Relaxed point defects in Ga13As5O32 (P-1)

Each is one defect in a periodic cell, named by the atoms that it adds and removes. Nearby atoms may have rearranged, and its site needn't be the most stable one. Unless it was free, the lattice is the bulk crystal's, which may come from another functional.

Hf in place of one Ga atom (As10Ga25HfO64, charge +1), loosely relaxed in r2SCAN+rVV10:
100
Lattice="1.7569 -4.4278 8.5255 -9.9838 -0.0185 -0.142 -1.7788 -7.3918 -8.5274" pbc="T T T"
O -3.657 -7.526 -7.925
O -5.971 -7.467 -7.165
As -7.747 -7.45 -6.652
O -9.468 -7.397 -6.102
Ga -10.698 -5.962 -5.777
O -4.234 -5.932 -5.789
O -7.314 -6.053 -5.494
O -7.347 -8.772 -5.434
O -1.812 -7.404 -4.964
Ga -3.678 -7.382 -4.873
Ga -3.718 -4.467 -4.904
O -1.86 -4.468 -4.881
O -9.956 -8.887 -3.809
Ga -8.108 -8.862 -3.753
Ga -8.124 -5.954 -3.8
O -9.993 -5.923 -3.742
O -4.451 -7.267 -3.167
O -4.434 -4.54 -3.218
O -7.512 -10.365 -2.9
O -7.554 -7.395 -2.883
Ga -1.128 -7.428 -2.944
O -7.497 -4.479 -2.888
Ga -1.158 -4.409 -2.898
O -2.341 -8.841 -2.707
O -2.314 -2.929 -2.714
O -2.306 -5.933 -2.578
Ga -4.064 -8.89 -1.985
As -4.02 -5.876 -2.016
Ga -4.046 -2.975 -1.969
O -5.794 -5.863 -1.486
O -5.905 -8.978 -1.397
O -10.237 -7.52 -1.381
O -5.897 -3.077 -1.411
O -10.202 -1.604 -1.316
O -0.426 -10.272 -1.173
As -6.966 -10.383 -1.052
Ga -7 -7.401 -1.05
O -0.41 -4.319 -1.146
As -6.951 -4.476 -1.036
Ga -6.989 -1.486 -1.036
O -3.669 -10.44 -0.884
O -3.647 -4.534 -0.884
O -3.718 -7.308 -0.825
O -3.699 -1.398 -0.823
O -8.179 -8.996 -0.671
O -8.103 -5.809 -0.722
O -8.152 -3.091 -0.655
As -0.036 -8.9 -0.086
Ga -0.032 -5.898 -0.084
As -9.98 -2.974 -0.132
Ga -9.975 -0.032 -0.137
O -1.84 -8.765 0.479
O -1.825 -2.844 0.516
O -1.885 -6.037 0.585
O -6.287 -10.442 0.68
O -6.255 -4.528 0.686
O -6.328 -1.399 0.745
O -6.405 -7.307 0.789
Ga -2.996 -10.363 0.894
O -9.625 -7.533 0.9
As -3.022 -7.375 0.886
Ga -2.981 -4.435 0.9
As -3.033 -1.46 0.909
O -9.569 -1.605 0.995
O 0.205 -10.234 1.154
O 0.225 -4.343 1.172
O -4.084 -8.763 1.264
O -4.093 -2.859 1.259
O -4.186 -5.996 1.362
Ga -5.897 -8.882 1.835
Ga -5.929 -2.944 1.848
As -5.934 -5.941 1.877
O -7.659 -5.806 2.437
O -7.663 -9.001 2.525
O -7.664 -2.992 2.555
Hf -8.836 -7.425 2.714
O -2.473 -7.379 2.74
O -2.473 -4.437 2.741
Ga -8.923 -4.356 2.768
Ga -8.835 -1.53 2.768
O -2.507 -1.473 2.758
O -5.525 -4.564 3.039
O -5.614 -7.299 3.101
O -0.072 -5.849 3.583
Ga -1.919 -2.973 3.615
O -0.071 -2.935 3.646
Ga -1.936 -5.879 3.671
Ga -6.357 -4.453 4.73
O -8.155 -7.405 4.761
Ga -6.296 -7.379 4.827
O -8.224 -4.458 4.8
O -2.662 -3.066 5.299
O -2.691 -5.795 5.372
Ga 0.601 -2.915 5.589
O -5.77 -5.891 5.651
Ga 0.654 -5.927 5.665
O -0.542 -4.446 5.955
As -2.254 -4.39 6.515
O -4.028 -4.37 7.026
O -6.333 -4.318 7.795

Hf in place of one Ga atom (As10Ga25HfO64, charge -1), loosely relaxed in r2SCAN+rVV10:
100
Lattice="1.7569 -4.4278 8.5255 -9.9838 -0.0185 -0.142 -1.7788 -7.3918 -8.5274" pbc="T T T"
O -3.617 -7.533 -7.857
O -5.965 -7.497 -7.186
As -7.779 -7.516 -6.667
O -9.486 -7.433 -6.02
Ga -10.681 -5.914 -5.759
O -4.312 -8.858 -5.706
O -4.253 -5.927 -5.736
O -7.355 -6.049 -5.578
O -7.333 -8.791 -5.483
O -1.821 -7.389 -4.954
Ga -3.662 -4.45 -4.896
O -1.825 -4.435 -4.894
Ga -3.673 -7.376 -4.817
Ga -8.187 -8.917 -3.857
Ga -8.087 -5.986 -3.863
O -10.016 -8.873 -3.756
O -9.96 -5.931 -3.729
O -4.42 -4.536 -3.219
O -4.451 -7.256 -3.115
O -7.506 -7.474 -2.99
O -7.428 -4.492 -3.001
Ga -1.189 -10.292 -2.861
Ga -1.137 -7.414 -2.887
Ga -1.116 -4.399 -2.923
O -2.384 -8.836 -2.703
O -2.308 -2.95 -2.735
O -2.305 -5.901 -2.647
As -3.992 -5.852 -2.001
Ga -4.029 -2.973 -1.983
Ga -4.076 -8.853 -1.858
O -5.773 -5.839 -1.485
O -5.886 -3.093 -1.439
As -7.006 -10.529 -1.275
Ga -7.048 -7.375 -1.156
O -0.34 -7.428 -1.153
O -0.323 -1.604 -1.162
O -0.43 -10.199 -1.11
As -6.963 -4.475 -1.108
O -0.486 -4.326 -1.104
Ga -7.03 -1.563 -1.118
O -5.67 -8.633 -0.877
O -8.156 -5.778 -0.913
O -3.61 -4.51 -0.879
O -3.66 -10.47 -0.83
O -3.487 -7.233 -0.82
O -8.198 -3.108 -0.778
O -3.595 -1.437 -0.814
O -8.243 -8.817 -0.568
As -9.958 -8.823 -0.12
Ga -9.989 -5.9 -0.139
As -0.018 -2.953 0.001
O -1.783 -8.738 0.584
O -1.809 -2.855 0.622
O -6.384 -10.701 0.652
O -6.601 -7.065 0.735
O -1.851 -5.962 0.73
O -6.384 -4.489 0.667
O -6.411 -1.465 0.729
Ga -2.936 -10.371 0.932
As -2.966 -7.326 0.927
As -3.024 -1.463 0.941
O -9.73 -10.264 1.031
O -9.632 -7.415 1.048
Ga -3.014 -4.422 0.95
O -9.68 -4.337 1.028
O -9.529 -1.614 0.973
O -4.014 -8.733 1.273
O -4.229 -5.984 1.3
O -4.11 -2.857 1.261
Hf -6.033 -8.873 1.374
Ga -5.973 -2.956 1.821
As -6.005 -5.895 1.875
O -7.725 -8.904 2.49
O -7.67 -5.845 2.623
O -7.678 -2.997 2.661
Ga -8.871 -7.417 2.785
O -2.524 -7.369 2.786
Ga -8.943 -4.394 2.798
O -2.527 -4.419 2.819
Ga -8.901 -1.538 2.784
O -5.598 -7.33 2.959
O -5.512 -4.561 2.961
O -0.037 -5.893 3.578
Ga -1.886 -5.881 3.654
Ga -1.965 -2.961 3.712
O -0.11 -2.95 3.654
Ga -6.459 -4.556 4.601
O -8.168 -7.431 4.727
Ga -6.309 -7.443 4.658
O -8.288 -4.452 4.867
O -5.726 -3.064 5.261
O -2.624 -5.826 5.352
O -2.719 -3.036 5.398
O -5.757 -5.965 5.502
Ga 0.637 -5.947 5.627
O -0.565 -4.434 5.948
As -2.257 -4.427 6.547
O -3.967 -4.597 7.007
O -6.428 -4.471 7.602
Ga -8.201 -4.441 8.366

Hf in place of one Ga atom (As10Ga25HfO64, charge +1), loosely relaxed in HSE06:
100
Lattice="1.7569 -4.4278 8.5255 -9.9838 -0.0185 -0.142 -1.7788 -7.3918 -8.5274" pbc="T T T"
O -3.667 -7.533 -7.911
O -5.99 -7.484 -7.141
As -7.776 -7.522 -6.646
O -9.487 -7.411 -6.093
O -4.241 -5.92 -5.779
Ga -10.734 -5.926 -5.734
O -7.387 -6.097 -5.494
O -7.373 -8.808 -5.439
Ga -3.681 -7.372 -4.872
O -1.823 -7.403 -4.949
Ga -3.689 -4.453 -4.915
O -1.857 -4.437 -4.861
O -9.964 -8.883 -3.787
Ga -8.143 -8.871 -3.777
Ga -8.143 -5.957 -3.773
O -9.991 -5.935 -3.72
O -4.417 -7.27 -3.151
O -4.39 -4.548 -3.224
O -7.508 -10.356 -2.919
Ga -1.16 -10.307 -2.895
O -7.542 -7.421 -2.922
Ga -1.11 -7.426 -2.878
O -7.505 -4.459 -2.929
Ga -1.162 -4.393 -2.895
O -2.308 -8.84 -2.657
O -2.306 -2.921 -2.677
O -2.288 -5.932 -2.546
Ga -4.031 -8.886 -1.964
As -4.002 -5.869 -2.014
Ga -4.029 -2.973 -1.969
O -5.794 -5.84 -1.534
O -5.89 -3.081 -1.435
O -5.888 -8.998 -1.325
O -10.197 -7.513 -1.316
O -10.218 -1.609 -1.314
As -6.984 -10.415 -1.124
O -0.407 -10.23 -1.121
Ga -7.016 -7.378 -1.118
As -6.952 -4.465 -1.077
O -0.416 -4.322 -1.125
Ga -6.996 -1.506 -1.071
O -3.674 -10.449 -0.861
O -3.659 -4.534 -0.877
O -3.707 -7.287 -0.806
O -8.097 -5.792 -0.787
O -3.714 -1.386 -0.811
O -8.152 -3.099 -0.687
O -8.134 -9.013 -0.629
As -9.984 -8.881 -0.134
Ga -9.972 -5.92 -0.146
Ga -9.975 -0.023 -0.143
As -0.01 -2.955 -0.001
O -1.807 -8.731 0.515
O -1.841 -2.831 0.528
O -6.33 -10.584 0.639
O -1.882 -6.009 0.61
O -6.36 -7.197 0.692
O -6.287 -4.52 0.672
O -6.353 -1.432 0.732
Ga -2.937 -10.36 0.892
As -2.996 -7.334 0.905
Ga -3.002 -4.422 0.917
As -3.048 -1.46 0.923
O -9.568 -7.504 0.987
O -9.746 -4.337 1.028
O -9.569 -1.61 0.978
O 0.22 -10.242 1.18
O -4.031 -8.732 1.259
O -4.106 -2.85 1.275
O -4.205 -5.981 1.386
Hf -6.009 -8.89 1.705
Ga -5.969 -2.965 1.826
As -5.995 -5.899 1.88
O -7.708 -5.897 2.426
O -7.777 -8.912 2.552
O -7.688 -3.003 2.569
Ga -8.924 -7.416 2.796
O -2.484 -7.366 2.75
Ga -8.907 -4.408 2.76
O -2.462 -4.43 2.757
Ga -8.869 -1.544 2.767
O -2.497 -1.471 2.766
O -5.579 -4.556 3.036
O -5.641 -7.28 3.069
O -0.038 -5.888 3.576
Ga -1.906 -2.969 3.621
Ga -1.896 -5.876 3.654
O -0.066 -2.955 3.661
O -8.192 -7.402 4.721
Ga -6.37 -4.469 4.741
Ga -6.358 -7.378 4.777
O -8.214 -4.45 4.832
O -2.62 -3.053 5.318
O -2.64 -5.776 5.365
O -5.768 -5.918 5.61
Ga 0.657 -5.934 5.642
O -0.522 -4.442 5.987
As -2.234 -4.392 6.517
O -4.031 -4.374 6.979
O -6.345 -4.338 7.723

Hf in place of one Ga atom (As10Ga25HfO64, charge -1), loosely relaxed in HSE06:
100
Lattice="1.7569 -4.4278 8.5255 -9.9838 -0.0185 -0.142 -1.7788 -7.3918 -8.5274" pbc="T T T"
O -3.635 -7.537 -7.884
O -5.953 -7.514 -7.144
As -7.777 -7.516 -6.653
O -9.497 -7.431 -6.062
Ga -10.688 -5.914 -5.769
O -4.237 -5.92 -5.761
O -4.28 -8.863 -5.722
O -7.382 -6.061 -5.555
O -7.369 -8.789 -5.464
O -1.832 -7.388 -4.951
Ga -3.655 -4.451 -4.917
O -1.826 -4.437 -4.895
Ga -3.682 -7.37 -4.844
O -10.02 -8.866 -3.763
Ga -8.193 -8.913 -3.826
Ga -8.102 -5.983 -3.845
O -9.964 -5.931 -3.74
O -4.381 -4.535 -3.233
O -4.422 -7.243 -3.129
O -7.532 -7.464 -2.977
O -7.479 -4.488 -2.976
Ga -1.189 -10.294 -2.857
Ga -1.146 -7.415 -2.876
Ga -1.111 -4.398 -2.923
O -2.376 -8.84 -2.656
O -2.284 -2.948 -2.703
O -2.291 -5.898 -2.609
As -3.989 -5.848 -2.009
Ga -4.013 -2.976 -1.987
Ga -4.078 -8.852 -1.851
O -5.776 -5.822 -1.529
O -5.891 -3.104 -1.462
As -6.993 -10.556 -1.249
Ga -7.04 -7.389 -1.158
O -0.334 -7.423 -1.153
O -0.293 -1.608 -1.165
O -0.414 -10.198 -1.113
As -6.953 -4.481 -1.1
O -0.445 -4.316 -1.114
Ga -7.02 -1.58 -1.105
O -5.679 -8.648 -0.914
O -8.124 -5.78 -0.862
O -3.634 -4.513 -0.88
O -3.698 -10.484 -0.827
O -3.537 -7.215 -0.813
O -3.635 -1.431 -0.806
O -8.174 -3.12 -0.728
O -8.251 -8.799 -0.562
Ga -9.978 -11.828 -0.159
As -9.958 -8.816 -0.125
Ga -9.985 -5.897 -0.143
As -0.019 -2.95 0.001
O -1.799 -8.726 0.551
O -1.826 -2.844 0.583
O -6.318 -10.708 0.652
O -6.509 -7.069 0.719
O -1.868 -5.961 0.693
O -6.333 -4.498 0.658
O -6.375 -1.461 0.738
Ga -2.935 -10.371 0.912
As -2.97 -7.317 0.919
Ga -3.02 -4.417 0.947
As -3.031 -1.465 0.937
O -9.748 -10.252 1.027
O -9.667 -7.418 1.048
O -9.715 -4.327 1.028
O -9.561 -1.62 0.979
O -4.012 -8.717 1.278
O -4.101 -2.852 1.29
Hf -6.03 -8.883 1.395
O -4.209 -5.983 1.351
Ga -5.986 -2.958 1.823
As -6.002 -5.892 1.878
O -7.738 -8.902 2.457
O -7.693 -5.851 2.543
O -7.698 -3 2.627
Ga -8.881 -7.414 2.77
O -2.493 -7.368 2.768
Ga -8.95 -4.394 2.786
O -2.491 -4.415 2.804
Ga -8.899 -1.536 2.779
O -5.63 -7.323 2.969
O -5.544 -4.565 2.976
Ga -1.884 -5.879 3.641
O -0.042 -5.888 3.578
Ga -1.956 -2.961 3.701
O -0.107 -2.947 3.67
Ga -6.457 -4.552 4.622
O -8.173 -7.431 4.701
Ga -6.324 -7.439 4.67
O -8.287 -4.464 4.851
O -2.59 -5.825 5.348
O -5.776 -3.062 5.302
O -2.694 -3.056 5.39
O -5.798 -5.97 5.522
Ga 0.643 -5.945 5.633
O -0.552 -4.437 5.989
As -2.253 -4.432 6.541
O -3.981 -4.6 6.966
O -6.403 -4.488 7.657

Hf in place of one Ga atom (As10Ga25HfO64, atomic moments summing to 0.9 μB), loosely relaxed in HSE06:
100
Lattice="1.7569 -4.4278 8.5255 -9.9838 -0.0185 -0.142 -1.7788 -7.3918 -8.5274" pbc="T T T"
O -3.605 -7.535 -7.962
O -5.887 -7.517 -7.169
As -7.772 -7.58 -6.64
O -9.521 -7.411 -6.06
Ga -10.736 -5.922 -5.751
O -4.215 -5.921 -5.806
O -7.358 -8.891 -5.4
O -7.302 -5.836 -5.267
Ga -3.69 -7.373 -4.881
O -1.835 -7.391 -4.934
Ga -3.7 -4.458 -4.919
O -1.868 -4.435 -4.865
O -9.972 -8.885 -3.786
Ga -8.144 -8.865 -3.747
O -10.012 -5.918 -3.703
Ga -8.166 -5.919 -3.672
O -4.436 -7.258 -3.169
O -4.414 -4.541 -3.232
O -7.529 -10.368 -2.904
Ga -1.165 -10.308 -2.904
O -7.584 -7.411 -2.876
Ga -1.134 -7.423 -2.899
Ga -1.17 -4.395 -2.902
O -7.549 -4.415 -2.823
O -2.332 -8.844 -2.679
O -2.313 -2.925 -2.686
O -2.315 -5.925 -2.561
Ga -4.058 -8.886 -1.984
As -4.024 -5.868 -2.022
Ga -4.042 -2.971 -1.975
O -5.805 -5.837 -1.526
O -5.905 -8.967 -1.447
O -5.889 -3.073 -1.412
O -10.225 -7.498 -1.334
O -10.195 -1.621 -1.331
As -6.98 -10.378 -1.108
O -0.406 -10.229 -1.143
Ga -7.004 -7.389 -1.072
O -0.398 -4.322 -1.137
Ga -6.99 -1.491 -1.061
As -6.96 -4.453 -1.048
O -3.675 -10.448 -0.883
O -3.665 -4.535 -0.889
O -3.715 -7.289 -0.825
O -3.695 -1.392 -0.838
O -8.173 -8.982 -0.68
O -8.091 -5.797 -0.744
O -8.148 -3.087 -0.639
As -9.984 -8.874 -0.162
Ga -9.978 -5.92 -0.157
As -9.979 -2.975 -0.144
O -1.807 -8.737 0.488
O -1.825 -2.845 0.501
O -6.36 -10.437 0.581
O -1.89 -6.014 0.589
O -6.346 -7.255 0.734
O -6.279 -4.536 0.681
O -6.36 -1.478 0.736
Ga -2.92 -10.381 0.864
As -3 -7.346 0.881
Ga -3.01 -4.431 0.908
As -3.002 -1.463 0.898
O -9.756 -10.248 1.017
O -9.586 -7.497 0.97
O -9.569 -1.612 0.981
O -4.024 -8.743 1.228
O 0.228 -4.326 1.17
O -4.084 -2.855 1.257
O -4.201 -5.994 1.378
Hf -5.951 -8.945 1.856
As -5.998 -5.931 1.875
Ga -5.945 -2.995 1.854
O -7.714 -5.907 2.422
O -7.803 -8.902 2.513
O -7.69 -3.013 2.567
O -2.479 -7.375 2.732
O -2.454 -4.439 2.744
O -2.446 -1.483 2.748
Ga -8.93 -7.421 2.772
Ga -8.906 -4.416 2.755
Ga -8.871 -1.548 2.771
O -5.579 -4.575 3.034
O -5.634 -7.257 3.102
Ga -1.899 -5.888 3.645
O -0.043 -5.897 3.568
Ga -1.897 -2.981 3.616
O -0.06 -2.966 3.66
O -8.196 -7.405 4.713
Ga -6.371 -4.465 4.736
Ga -6.367 -7.367 4.801
O -8.217 -4.46 4.824
O -2.655 -5.787 5.348
O -2.632 -3.073 5.297
O -5.773 -5.907 5.625
Ga 0.655 -5.94 5.637
O -0.532 -4.447 5.961
As -2.246 -4.399 6.508
O -4.028 -4.371 6.993
O -6.333 -4.331 7.741
Ga -8.192 -4.449 8.368
